Relaxed surfaces of Sr3Ca3HfSn5O18 (P21/m)

Miller indices refer to the conventional cell with roughly a = 7.6 Å, b = 9.5 Å, c = 10.6 Å, beta = 90.0°. A slab's termination, or an adsorbate's site, needn't be the most stable one. Unless it was free, the lattice is the bulk crystal's, which may come from another functional.

A (011) slab (12 Ca, 4 Hf, 72 O, 20 Sn and 12 Sr atoms), relaxed in r2SCAN:
120
Lattice="7.6319 0 0 -0.0078 14.2051 0 0 0 28.2899" pbc="T T F"
O 1.915 0.585 7.531
O 1.913 7.474 7.562
Sr 1.9 9.979 7.67
Ca 1.903 2.995 7.835
O 0.35 12.164 8.056
O 3.466 12.178 8.06
O 0.382 4.914 8.165
O 3.449 4.926 8.163
O 5.728 13.661 8.334
Sn 0.09 14.155 8.285
Sn 3.732 14.166 8.288
Sn 0.108 6.885 8.383
Sn 3.725 6.895 8.386
Sr 5.713 11.042 8.375
O 4.124 2.019 8.49
O 7.346 2.019 8.485
Ca 5.703 3.966 8.466
O 5.734 6.367 8.546
O 4.129 8.942 8.525
O 7.334 8.944 8.519
O 1.925 2.653 10.096
O 1.921 9.589 10.103
Sr 1.908 12.053 10.078
Ca 1.913 4.96 10.165
O 0.399 0.011 10.327
O 3.429 0.024 10.32
O 0.439 6.985 10.415
O 3.394 6.996 10.411
Sn 3.834 2.106 10.585
Hf 7.608 2.116 10.578
Hf -0.005 9.069 10.637
Sn 3.823 9.058 10.64
O 4.244 4.133 10.897
O 7.2 4.123 10.895
O 4.238 11.082 10.919
O 7.218 11.081 10.913
O 5.715 1.474 11.015
Sr 5.734 13.159 11.025
Ca 5.741 6.072 11.054
O 5.714 8.416 11.113
Sr 1.915 14.184 12.419
O 1.907 4.737 12.46
Ca 1.923 7.081 12.476
O 1.909 11.686 12.513
O 0.4 2.1 12.659
O 3.432 2.112 12.664
O 0.426 9.076 12.705
O 3.416 9.085 12.717
Sn 3.835 4.17 12.957
Sn 7.625 4.169 12.963
Sn 0.009 11.126 13.006
Sn 3.822 11.126 12.998
O 4.222 6.216 13.218
O 7.225 6.217 13.212
O 7.235 13.181 13.249
O 4.218 13.181 13.252
O 5.734 3.577 13.449
Sr 5.736 1.088 13.481
Ca 5.727 8.198 13.453
O 5.736 10.527 13.51
Sr 1.912 2.107 14.809
O 1.903 6.872 14.78
Ca 1.913 9.201 14.837
O 1.906 13.823 14.841
O 0.405 4.219 15.041
O 3.422 4.219 15.038
O 0.414 11.183 15.077
O 3.418 11.183 15.072
Sn -0.001 6.273 15.284
Sn 3.818 6.274 15.292
Sn 0.015 13.231 15.327
Sn 3.805 13.23 15.333
O 4.215 1.082 15.626
O 7.248 1.095 15.631
O 4.224 8.315 15.573
O 7.213 8.323 15.585
O 5.73 5.714 15.777
Ca 5.717 10.319 15.814
O 5.733 12.663 15.83
Sr 5.725 3.215 15.871
O 1.926 8.984 17.176
Ca 1.899 11.327 17.236
O 1.932 1.721 17.275
Sr 1.906 4.241 17.265
O 0.422 6.319 17.377
O 3.402 6.318 17.371
O 0.439 13.277 17.395
O 3.396 13.266 17.392
Sn 3.816 8.342 17.65
Hf 0.04 1.078 17.712
Sn 3.813 1.088 17.704
Hf 0.013 8.331 17.653
O 4.245 10.404 17.879
O 7.2 10.414 17.874
O 4.219 3.171 17.97
O 7.248 3.183 17.963
Ca 5.726 12.44 18.125
O 5.723 0.542 18.194
Sr 5.732 5.347 18.212
O 5.719 7.811 18.187
O 1.906 11.032 19.744
O 0.302 1.176 19.805
O 3.524 1.175 19.8
O 0.306 8.456 19.771
O 3.51 8.458 19.765
Ca 1.936 13.433 19.824
Sr 1.927 6.357 19.915
Sn 3.915 10.505 19.904
Sn 7.531 10.515 19.906
Sn 3.908 3.234 20.002
Sn 7.55 3.244 20.005
O 1.912 3.739 19.956
O 4.191 12.474 20.127
O 7.258 12.486 20.125
O 4.174 5.222 20.23
O 7.29 5.236 20.234
Ca 5.745 0.199 20.454
Sr 5.739 7.42 20.62
O 5.727 9.925 20.728
O 5.733 2.61 20.759

A (101) slab (12 Ca, 4 Hf, 72 O, 20 Sn and 12 Sr atoms), relaxed in r2SCAN:
120
Lattice="9.4758 0 0 0 13.0431 0 0 0 27.0418" pbc="T T F"
O 2.369 3.598 7.703
O 5.511 3.605 7.704
O 8.702 3.605 7.704
O 0.767 0.823 7.942
O 3.971 0.823 7.942
O 7.107 0.84 7.952
O 2.369 7.448 8.267
O 5.53 7.457 8.259
O 8.683 7.457 8.259
Sr 7.107 5.02 8.464
Hf 2.369 1.909 8.633
Sr 0.791 5.007 8.595
Sr 3.947 5.007 8.595
Sn 5.533 1.91 8.708
Sn 8.681 1.91 8.708
Sn 0.789 8.604 8.906
Sn 3.949 8.604 8.906
Sn 7.107 8.621 8.906
O 2.369 10.029 8.917
O 5.522 10.04 8.902
O 8.692 10.04 8.902
Ca 0.786 11.988 9.186
Ca 3.952 11.988 9.186
Ca 7.107 11.993 9.186
O 0.803 2.771 9.944
O 3.935 2.771 9.944
O 7.107 2.779 9.948
O 2.369 0.161 10.146
O 5.529 0.189 10.158
O 8.685 0.189 10.158
O 2.369 5.619 10.713
O 5.521 5.615 10.687
O 8.693 5.615 10.687
O 0.789 8.251 10.868
O 3.949 8.251 10.868
O 7.107 8.273 10.856
O 0.784 11.31 11.614
O 3.954 11.31 11.614
O 7.107 11.315 11.613
Hf 7.107 6.316 11.806
Sn 0.791 6.36 11.844
Sn 3.947 6.36 11.844
Sr 2.369 2.995 11.858
Sr 5.524 2.983 11.862
Sr 8.69 2.983 11.862
Ca 2.369 9.501 12.127
Ca 5.529 9.478 12.135
Ca 8.684 9.478 12.135
Sn 2.369 12.709 12.09
Sn 5.528 12.698 12.109
Sn 8.686 12.698 12.109
O 0.788 0.956 12.554
O 3.95 0.956 12.554
O 7.107 0.954 12.56
O 0.784 4.662 12.95
O 3.954 4.662 12.95
O 7.107 4.687 12.977
O 2.369 7.239 12.986
O 5.525 7.228 12.989
O 8.689 7.228 12.989
O 0.787 9.596 14.053
O 3.951 9.596 14.053
O 7.107 9.585 14.056
O 2.369 12.137 14.065
O 5.522 12.162 14.092
O 8.692 12.162 14.092
O 2.369 2.826 14.482
O 5.526 2.825 14.488
O 8.688 2.825 14.488
Sn 0.79 4.126 14.933
Sn 3.948 4.126 14.933
Ca 0.792 7.346 14.907
Ca 3.946 7.346 14.907
Ca 7.107 7.323 14.915
Sn 7.107 4.115 14.951
Sr 0.786 0.798 15.18
Sr 3.952 0.798 15.18
Sr 7.107 0.786 15.184
Hf 2.369 10.508 15.236
Sn 5.529 10.464 15.198
Sn 8.684 10.464 15.198
O 2.369 5.509 15.429
O 5.521 5.514 15.428
O 8.692 5.514 15.428
O 2.369 8.551 16.186
O 5.526 8.573 16.173
O 8.687 8.573 16.173
O 7.107 11.205 16.329
O 0.783 11.209 16.354
O 3.955 11.209 16.354
O 0.791 3.592 16.883
O 3.947 3.592 16.883
O 7.107 3.62 16.896
O 2.369 1.002 17.093
O 5.541 1.01 17.098
O 8.673 1.01 17.098
Ca 2.369 4.831 17.856
Ca 5.524 4.836 17.856
Ca 8.69 4.836 17.856
O 0.784 6.784 18.14
O 3.954 6.784 18.14
O 7.107 6.795 18.125
Sn 2.369 8.203 18.136
Sn 5.527 8.22 18.135
Sn 8.687 8.22 18.135
Sn 0.795 1.871 18.333
Sn 3.943 1.871 18.333
Hf 7.107 1.871 18.409
Sr 5.529 11.817 18.447
Sr 8.684 11.817 18.447
Sr 2.369 11.804 18.577
O 0.792 9.367 18.783
O 3.945 9.367 18.783
O 7.107 9.376 18.775
O 2.369 2.941 19.09
O 5.505 2.958 19.1
O 8.709 2.958 19.1
O 0.773 0.176 19.338
O 3.965 0.176 19.338
O 7.107 0.183 19.339
